Relaxed structures: amorphous Hf63Zr25La12 oxynitride with 41% N

A learned potential made each cell by melting and quenching, and DFT then relaxed it at 0 K.

A cell of the glass, with its volume free (Hf24La5N25O36Zr9), relaxed in r2SCAN+rVV10:
99
Lattice="10.9692 0 0 0 10.9692 0 0 0 10.9692" pbc="T T T"
Zr 4.475 2.646 0.002
O 10.93 4.788 0.371
Zr 8.423 2.175 0.649
N 5.097 4.713 0.564
N 7.335 0.296 0.873
O 2.587 3.431 0.876
N 8.416 4.213 0.948
O 0.618 8.647 0.929
Hf 4.525 8.66 0.914
La 8.813 9.265 0.868
O 10.684 2.263 0.984
Hf 0.66 6.613 0.965
Hf 3.327 5.273 1.301
N 9.373 6.863 1.702
N 6.188 8.111 1.869
O 3.199 10.141 1.935
La 1.993 1.323 2.089
La 6.907 5.589 2.147
N 3.019 7.361 2.097
O 4.924 1.981 2.168
Hf 10.276 3.942 2.157
N 8.387 2.049 2.712
Hf 1.808 9.029 2.689
O 0.427 10.621 2.731
Zr 6.859 0.599 2.832
N 0.7 5.563 2.971
N 8.176 9.945 3.24
N 3.595 4.718 3.354
O 9.028 4.762 3.633
Hf 9.842 6.675 3.686
O 0.218 2.895 3.803
Hf 6.663 8.533 3.782
Zr 4.823 2.943 3.98
O 6.441 4.349 4.1
Hf 3.314 6.744 4.151
Zr 9.963 10.517 4.154
O 2.935 2.12 4.27
Hf 1.821 4.121 4.311
Hf 8.089 3.013 4.437
N 5.599 10.136 4.572
N 6.458 1.795 4.71
N 7.977 7.175 4.673
N 2.463 8.597 4.698
N 10.487 8.577 4.749
N 5.059 7.385 4.914
O 9.119 1.212 5.107
N 0.724 0.269 5.629
O 2.317 5.606 5.617
Zr 4.346 9.151 5.84
Hf 10.735 2.118 5.885
Hf 6.649 0.25 6.093
La 6.365 5.769 6.102
O 1.582 3.079 6.171
O 9.064 3.508 6.246
O 4.542 3.687 6.193
Hf 1.129 9.213 6.237
Hf 2.592 1.103 6.285
Hf 8.943 8.09 6.283
O 8.344 10.065 6.475
O 4.652 1.033 6.556
O 10.089 6.443 6.555
N 2.795 10.079 7.14
Hf 3.125 4.609 7.368
O 7.438 7.375 7.481
O 5.608 9.51 7.472
O 10.483 9.307 7.717
N 7.179 1.339 7.826
O 10.262 1.725 7.802
Hf 5.386 2.558 7.767
N 4.329 6.187 7.876
O 1.371 7.639 7.959
O 6.741 4.169 8.065
O 2.254 1.479 8.215
Zr 8.528 3.008 8.151
Hf 0.008 6.049 8.225
O 1.363 4.625 8.361
Hf 9.223 10.859 8.381
Hf 6.434 8.342 8.938
N 4.132 3.694 9.043
O 9.593 4.597 8.987
Zr 3.098 7.271 9.227
Hf 3.312 10.915 9.152
O 4.84 1.252 9.252
N 7.81 9.72 9.465
Zr 5.507 5.354 9.59
Hf 0.475 8.874 9.641
O 8.818 1.543 9.715
Hf 6.612 0.417 9.94
La 0.986 2.825 9.924
N 10.422 7.149 9.948
O 2.487 9.213 9.927
O 7.297 6.434 10.024
O 10.389 10.461 10.052
N 4.902 7.459 10.208
O 5.05 10.058 10.364
O 6.505 2.482 10.594
Hf 9.046 5.699 10.669
N 2.247 6.185 10.659
O 2.736 1.158 10.761

A cell of the glass, with its volume free (Hf25La4N26O37Zr10), relaxed in r2SCAN+rVV10:
102
Lattice="11.0305 0 0 0 11.0305 0 0 0 11.0305" pbc="T T T"
Hf 8.214 4.137 0.007
Hf 10.069 1.591 0.222
N 4.11 2.317 0.424
N 6.541 5.655 0.366
N 1.118 8.227 0.367
N 0.96 2.336 0.522
O 3.611 4.899 0.764
N 9.357 5.684 0.837
N 7.056 8.43 0.913
O 6.573 0.227 1.085
O 1.039 5.312 1.066
Hf 2.568 1.047 1.412
O 8.862 2.775 1.39
N 3.631 7.515 1.535
O 10.049 0.237 1.746
Zr 8.624 9.668 1.697
Hf 5.785 2.088 1.771
Hf 7.753 6.731 1.913
Hf 4.872 5.86 2.125
O 2.91 10.218 2.113
N 9.634 7.955 2.153
Zr 1.627 8.527 2.44
N 6.152 4.005 2.513
La 4.992 9.252 2.511
Hf 10.536 5.889 2.569
La 1.982 3.911 2.686
N 1.35 1.46 3.136
N 3.98 2.084 3.097
N 6.105 7.159 3.177
N 1.197 6.612 3.469
Hf 10.731 0.431 3.712
O 10.698 4.177 3.712
O 8.748 6.003 3.672
La 8.288 3.59 3.831
O 6.716 1.701 3.896
N 4.034 5.289 3.923
N 0.466 9.525 3.94
O 8.609 10.25 3.873
O 3.022 8.434 4.114
Zr 5.05 3.521 4.287
Zr 2.673 1.548 4.747
O 9.633 1.821 4.781
Zr 2.691 6.576 4.92
La 9.653 8.182 4.858
Hf 6.014 6.52 5.087
N 1.974 3.452 5.291
O 3.516 10.786 5.285
Zr 7.586 0.531 5.362
Hf 1.903 9.555 5.469
O 0.896 0.429 5.584
Hf 10.939 3.58 5.71
N 6.472 4.591 5.671
O 4.548 7.548 5.897
O 7.573 7.521 5.879
O 4.546 2.606 6.084
N 6.023 10.503 6.106
O 1.382 7.686 6.176
O 9.207 4.278 6.548
O 8.731 9.901 6.937
N 7.461 1.875 6.98
O 3.259 5.707 6.956
O 9.874 6.883 6.969
Hf 6.085 3.304 7.239
O 0.794 4.835 7.159
Zr 6.772 9.019 7.238
Hf 4.208 10.901 7.238
O 10.753 2.225 7.266
Hf 2.695 3.797 7.262
N 2.778 1.624 7.545
Zr 8.147 5.979 7.534
Hf 1.035 0.683 7.58
N 2.163 9.971 7.568
Hf 0.622 6.776 7.846
N 6.293 6.94 8.018
Hf 4.221 7.219 7.968
Zr 8.985 2.659 8.142
O 4.766 9.173 8.139
O 4.576 3.716 8.634
O 7.51 4.226 8.616
O 5.095 0.909 8.86
O 10.804 8.467 8.907
O 2.399 7.61 9.018
Hf 9.265 10.034 8.957
O 7.206 9.622 9.221
O 2.124 3.609 9.261
O 0.079 11.025 9.259
O 8.495 6.878 9.475
N 8.681 0.926 9.625
Hf 3.314 1.777 9.637
Hf 1.57 9.519 9.642
O 0.378 6.035 9.73
O 4.531 6.488 9.908
N 9.827 3.385 9.955
Hf 6.701 0.731 10.135
Hf 6.578 7.352 10.143
N 2.558 0.101 10.453
Hf 0.615 4.077 10.482
Hf 5.082 4.192 10.541
N 6.576 2.729 10.813
Hf 10.21 7.445 10.819
O 9.435 9.368 10.856
Zr 2.613 6.686 11.026

A cell of the glass, with its volume free (Hf23La5N25O36Zr10), relaxed in r2SCAN+rVV10:
99
Lattice="11.2119 0 0 0 11.2119 0 0 0 11.2119" pbc="T T T"
Hf 7.987 0.508 0.368
Hf 0.635 4.633 0.412
N 7.231 2.645 0.528
Hf 3.227 2.738 0.649
O 1.971 1.095 0.735
O 9.373 5.591 0.674
O 1.37 9.674 0.685
N 10.249 0.409 0.844
N 10.259 8.188 0.82
N 6.572 10.44 0.981
N 10.53 3.09 1.063
O 3.764 10.739 1.287
Hf 1.104 7.743 1.385
O 7.358 7.403 1.52
N 2.225 4.288 1.676
O 3.151 7.457 1.952
Hf 9.351 6.945 2.066
O 4.42 2.578 2.304
Hf 1.998 10.714 2.384
O 8.266 1.175 2.476
Zr 6.595 2.812 2.498
O 6.288 4.809 2.48
Zr 10.31 1.592 2.573
Hf 5.292 10.573 2.592
N 0.092 6.396 2.723
Hf 6.445 6.633 3.159
O 1.094 8.917 3.241
O 0.967 0.909 3.306
N 5.67 8.679 3.419
Zr 1.395 4.548 3.504
N 5.864 1.032 3.742
Hf 3.645 8.058 3.81
N 3.422 10.203 3.825
O 11.009 3.255 3.876
O 7.993 3.106 4.104
O 8.201 6.904 4.096
O 2.337 6.227 4.313
Zr 4.12 2.342 4.436
Hf 0.686 7.404 4.514
Zr 7.685 0.872 4.703
O 9.881 0.903 4.688
O 5.054 6.72 4.752
N 2.483 3.509 4.898
N 7.964 10.079 5.132
O 5.28 3.717 5.239
Hf 9.537 3.75 5.192
O 10.718 5.595 5.21
Hf 6.534 8.733 5.391
O 2.415 8.265 5.597
La 0.963 1.791 5.731
Zr 10.136 10.337 5.734
O 10.557 8.271 5.804
O 3.559 1.069 5.935
Hf 3.035 10.327 5.876
N 1 10.645 6.144
Zr 9.188 6.656 6.176
La 3.639 5.578 6.28
O 4.989 9.489 6.337
N 8.323 4.841 6.527
N 7.33 1.725 6.618
Hf 6.521 3.692 6.779
N 10.179 2.799 6.902
O 7.566 7.693 6.974
O 5.659 5.524 7.37
N 9.512 10.752 7.584
La 5.33 0.463 7.926
O 10.131 6.291 7.972
La 1.284 8.866 7.961
Hf 8.773 1.331 8.076
O 5.258 2.88 8.126
O 3.163 7.19 8.076
Hf 9.556 4.256 8.242
N 3.285 10.3 8.326
Zr 8.365 9.225 8.558
Hf 6.893 6.246 8.822
Hf 4.5 8.584 8.759
N 6.372 9.554 8.89
N 7.59 4.263 9.28
O 10.684 8.652 9.278
O 7.154 1.18 9.478
N 9.709 2.371 9.655
N 8.278 7.445 9.764
O 0.867 11.104 9.823
O 10.509 4.8 9.935
Hf 5.924 2.852 10.037
Hf 10.213 6.852 10.144
N 5.579 7.126 10.051
O 4.261 1.333 10.335
N 8.601 10.076 10.448
O 1.58 3.258 10.491
O 3.556 8.88 10.511
Hf 2.922 10.826 10.531
Zr 0.166 1.695 10.72
O 4.514 4.018 10.894
N 1.145 6.554 10.937
Hf 10.623 9.928 10.948
Hf 8.883 3.713 11.095
La 3.677 6.286 11.08
Zr 6.934 8.706 11.051

A cell of the glass, with its volume free (Hf24La5N25O36Zr9), relaxed in r2SCAN+rVV10:
99
Lattice="11.0251 0 0 0 11.0251 0 0 0 11.0251" pbc="T T T"
O 8.736 2.09 0.147
O 0.288 1.646 0.333
Hf 0.297 7.367 0.426
Zr 10.048 0.111 0.475
O 7.887 10.711 0.47
O 4.663 8.271 0.653
O 2.642 2.645 0.884
O 9.276 4.476 0.881
Hf 2.424 4.822 0.972
N 10.868 9.288 1.015
N 6.263 3.039 1.113
Hf 8.347 6.366 1.106
Hf 6.408 9.371 1.144
Hf 4.578 1.93 1.257
Hf 5.546 5.013 1.405
O 2.011 6.896 1.457
Hf 7.579 1.364 1.847
N 5.748 0.269 1.888
N 7.827 8.187 2.073
O 10.241 6.705 2.155
Hf 3.535 7.831 2.294
N 9.264 0.022 2.546
O 3.898 4.093 2.453
Hf 10.265 4.582 2.71
Zr 9.716 8.962 2.706
O 10.438 2.589 2.767
O 1.23 4.689 2.844
N 7.443 5.49 2.867
O 4.924 6.376 2.867
O 2.812 9.591 2.94
La 1.682 2.3 3.05
O 5.443 8.827 3.084
O 3.832 1.435 3.304
Zr 4.527 10.533 3.649
Hf 6.698 7.302 3.773
O 0.763 0.322 3.995
N 7.83 2.044 3.976
Hf 9.798 1.199 4.15
Hf 3.887 5.106 4.303
O 2.862 6.962 4.275
Hf 7.659 4.069 4.403
N 10.825 8.505 4.465
N 9.746 4.538 4.681
N 5.53 4.106 4.824
Zr 1.43 9.731 4.9
O 5.633 0.562 4.955
O 2.761 3.415 5.018
O 7.863 8.398 5.075
La 0.529 6.251 5.196
Zr 4.528 2.262 5.267
N 3.57 9.635 5.543
N 5.69 6.922 5.576
N 9.033 0.016 5.764
O 0.114 2.104 5.872
Hf 7.264 1.004 6.119
Hf 9.531 9.118 6.064
Hf 3.697 7.571 6.219
O 7.767 4.5 6.397
O 3.738 5.432 6.588
N 0.357 10.161 6.726
O 5.939 2.534 6.785
Hf 1.789 2.831 6.939
O 0.875 4.618 6.921
Zr 5.899 5.084 6.91
N 1.735 7.603 6.909
N 3.522 1.45 6.993
Hf 9.74 4.017 7.016
Hf 6.635 8.267 6.975
O 9.869 6.134 7.088
O 8.7 2.082 7.238
Zr 4.201 10.392 7.344
N 6.31 10.475 7.266
Hf 10.361 0.891 7.44
N 8.622 8.603 7.834
N 4.596 8.232 7.986
N 6.746 6.581 8.197
Hf 1.217 9.018 8.213
N 0.316 2.43 8.501
Hf 4.869 2.417 8.569
O 2.94 3.352 8.654
La 2.188 5.67 8.696
Zr 8.757 6.642 8.674
O 5.649 4.233 8.839
O 2.629 10.274 8.772
N 9.059 4.31 9.067
La 7.712 10.613 9.2
O 6.711 1.88 9.321
O 10.135 10.95 9.333
O 1.099 7.652 9.658
La 2.039 1.314 9.918
Hf 5.444 7.096 9.911
Zr 7.388 3.567 10.182
O 6.65 8.724 10.232
O 4.347 1.391 10.319
Hf 10.449 3.425 10.386
O 9.498 7.065 10.551
N 0.861 4.875 10.703
N 6.807 5.761 10.924
N 4.041 5.617 10.979

A cell of the glass, with its volume free (Hf25La4N26O37Zr10), relaxed in r2SCAN+rVV10:
102
Lattice="11.003 0 0 0 11.003 0 0 0 11.003" pbc="T T T"
O 1.319 7.927 0.014
N 3.303 2.214 0.233
N 7.594 6.052 0.233
N 6.854 8.674 0.204
O 10.104 6.737 0.308
N 4.19 7.801 0.447
N 9.538 9.495 0.356
N 6.7 0.457 0.588
O 1.435 10.572 0.739
O 4.033 10.677 0.828
Hf 10.542 0.213 1.106
N 2.348 5.578 1.132
La 4.473 3.904 1.363
Hf 8.472 7.759 1.446
Hf 8.273 4.567 1.465
O 0.709 1.959 1.601
Hf 2.561 0.998 1.734
O 9.043 1.609 1.687
O 6.821 3.284 1.71
Hf 0.678 6.676 1.74
Zr 5.679 9.655 1.705
Hf 3.684 7.013 2.321
Hf 7.13 1.433 2.452
O 9.905 4.177 2.583
O 8.112 6.074 2.847
O 2.023 7.947 2.787
N 7.716 9.238 2.803
O 3.332 2.565 3.01
N 10.261 7.7 3.133
O 4.964 8.355 3.136
O 5.588 0.308 3.175
N 10.734 0.082 3.267
Hf 10.102 2.272 3.378
N 4.037 5.302 3.443
O 2.874 0.16 3.576
N 0.854 5.573 3.648
Hf 9.509 9.526 3.817
O 8.339 1.356 4.136
O 6.103 2.818 4.136
O 0.917 2.38 4.229
Hf 9.657 5.64 4.243
Hf 2.129 4.013 4.263
Hf 4.353 1.409 4.484
Zr 1.192 7.458 4.622
Zr 1.238 0.175 4.883
Zr 5.176 4.528 4.922
La 6.569 8.368 4.882
N 9.304 3.654 5.108
N 3.763 3.28 5.543
N 0.687 9.255 5.618
Hf 7.597 2.508 5.707
N 8.292 6.702 5.665
N 8.721 9.56 5.696
O 5.497 6.362 5.899
O 10.831 6.421 5.877
N 3.262 0.59 6.112
O 6.246 0.923 6.111
N 1.371 4.028 6.298
O 2.353 6.947 6.263
N 0.562 1.173 6.582
Hf 10.537 3.078 6.64
O 6.435 3.998 6.722
Zr 9.631 7.933 6.718
O 3.844 9.055 6.693
O 6.326 9.463 6.997
Zr 2.574 2.311 7.116
Hf 7.897 10.77 7.115
N 8.813 1.749 7.306
Hf 7.289 5.917 7.286
Hf 4.191 7.135 7.37
Hf 1.875 9 7.424
Zr 4.82 10.849 7.359
Hf 1.137 5.64 7.498
O 10.267 4.574 8.015
O 0.384 7.673 8.011
O 3.317 5.259 8.157
N 4.295 2.157 8.337
Hf 10.923 0.558 8.455
N 5.843 6.681 8.471
N 8.806 7.209 8.497
O 9.269 10.056 8.551
Zr 5.11 4.009 8.658
O 1.123 2.261 8.766
O 7.681 4.564 8.826
O 6.722 0.275 8.875
N 3.001 7.921 8.908
N 1.071 10.002 9.066
O 3.996 10.552 9.222
O 1.036 5.473 9.566
Hf 9.261 5.598 9.644
La 8.101 2.383 9.664
Zr 10.675 8.501 9.863
O 5.887 2.944 10.215
Hf 2.803 6.304 10.223
Hf 4.79 1.175 10.284
O 10.127 1.172 10.257
O 4.621 5.252 10.4
Hf 5.944 6.951 10.448
Hf 7.772 10.198 10.371
Zr 2.82 9.405 10.553
La 0.884 3.323 10.746
O 9.473 3.933 10.888

A cell of the glass, with its volume free (Hf24La5N25O36Zr9), relaxed in r2SCAN+rVV10:
99
Lattice="11.0233 0 0 0 11.0233 0 0 0 11.0233" pbc="T T T"
O 5.271 3.84 0.236
Hf 9.002 10.221 0.231
N 7.663 5.588 0.378
N 1.267 7.294 0.424
O 8.077 8.465 0.387
O 10.728 4.409 0.527
N 10.409 0.986 0.555
O 2.439 4.185 0.765
N 2.386 1.082 0.854
La 6.559 1.491 0.884
Zr 1.048 2.729 0.907
Hf 0.972 10.644 0.928
Hf 8.886 4.442 1.466
O 10.386 9.192 1.68
Hf 6.511 8.253 1.773
O 8.156 10.977 1.867
La 4.178 4.896 2.218
N 8.11 2.743 2.269
Hf 0.998 7.862 2.259
O 5.626 9.865 2.449
N 1.997 9.653 2.48
La 3.883 0.361 2.621
Zr 9.622 1.342 2.619
O 5.495 6.793 2.691
N 0.242 2.746 2.828
O 2.54 6.652 2.892
O 5.647 1.89 3.013
N 8.292 5.246 3.354
N 7.704 8.193 3.507
Hf 9.533 8.95 3.744
N 10.565 10.868 3.86
N 10.81 7.316 3.974
Zr 7.234 3.093 4.059
O 5.613 4.48 4.057
O 3.003 4.316 4.175
Hf 6.694 6.378 4.305
N 2.426 1.049 4.436
O 8.279 1.244 4.485
Hf 1.441 10.265 4.494
Hf 1.489 2.945 4.556
Hf 9.871 5.439 4.665
Zr 2.086 6.353 4.742
La 6.51 10.101 4.787
O 0.704 4.881 5.139
O 2.212 8.435 5.254
O 4.223 10.299 5.327
O 8.913 3.65 5.4
Hf 9.848 0.757 5.707
O 8.756 9.794 5.675
O 6.133 7.847 5.755
O 0.131 2.267 5.935
Zr 4.658 4.136 6.032
O 3.611 6.138 6.063
Zr 3.571 1.156 6.24
N 5.472 2.133 6.181
N 6.697 5.216 6.151
O 0.464 10.582 6.286
N 2.708 3.013 6.519
O 9.559 6.021 6.55
Zr 3.512 9.042 6.855
Hf 8.342 4.398 7.199
O 8.653 0.824 7.46
Hf 6.227 6.787 7.539
O 10.244 8.699 7.508
O 6.249 10.423 7.551
Zr 1.004 3.024 7.816
Hf 10.999 6.89 7.776
Hf 8.527 9.742 7.791
N 2.865 10.821 7.778
Hf 6.258 1.416 7.97
N 1.812 8.034 7.993
Hf 3.177 6.269 8.07
N 4.74 4.835 8.202
O 1.288 5.244 8.164
Hf 0.712 10.028 8.22
O 10.003 3.45 8.333
N 4.561 7.927 8.313
O 7.49 2.926 8.391
O 0.214 1.14 8.487
N 7.459 8.23 8.6
N 7.56 5.624 8.693
Zr 9.382 1.711 9.269
N 4.783 1.929 9.279
O 9.898 10.216 9.365
Hf 6.042 9.508 9.536
N 2.046 2.741 9.585
N 10.351 6.591 9.596
Hf 3.066 0.791 9.729
Hf 3.801 3.803 9.834
N 7.468 0.042 9.969
Hf 6.893 4.265 10.027
Hf 8.42 6.936 10.024
O 3.054 5.855 10.051
O 1.612 10.131 10.141
Hf 0.964 5.611 10.494
O 4.428 10.454 10.457
La 3.224 8.283 10.58
O 8.287 2.973 10.741
O 5.533 8.117 10.991
